Relaxed crystal structures

CsBC2F8 (P21/m), relaxed in r2SCAN:
{"group": "P2_1/m", "cell": {"a": 5.966, "b": 7.516, "c": 8.189, "beta": 101.09}, "sites": [["Cs", "2e", 0.0113, 0.25, 0.2248], ["B", "2e", 0.6815, 0.25, 0.799], ["C", "2e", 0.422, 0.25, 0.8366], ["C", "2e", 0.6874, 0.25, 0.5975], ["F", "2e", 0.4253, 0.25, 1.0041], ["F", "2e", 0.4783, 0.25, 0.4949], ["F", "4f", 0.2018, 0.6061, 0.451], ["F", "4f", 0.2062, 0.5971, 0.1268], ["F", "4f", 0.2953, 0.1057, 0.7757]]}

CsYF4 (Cmcm), relaxed in r2SCAN:
{"group": "Cmcm", "cell": {"a": 4.401, "b": 14.033, "c": 8.561}, "sites": [["Cs", "4c", 0, 0.2679, 0.25], ["Y", "4a", 0, 0, 0], ["F", "4b", 0, 0.5, 0], ["F", "4c", 0, 0.0365, 0.25], ["F", "8f", 0, 0.1487, 0.5517]]}

Cs2NaInF6 (Fm-3m), relaxed in r2SCAN0:
{"group": "Fm-3m", "cell": {"a": 8.85}, "sites": [["Cs", "8c", 0.25, 0.25, 0.25], ["Na", "4a", 0, 0, 0], ["In", "4b", 0.5, 0.5, 0.5], ["F", "24e", 0.2655, 0, 0]]}
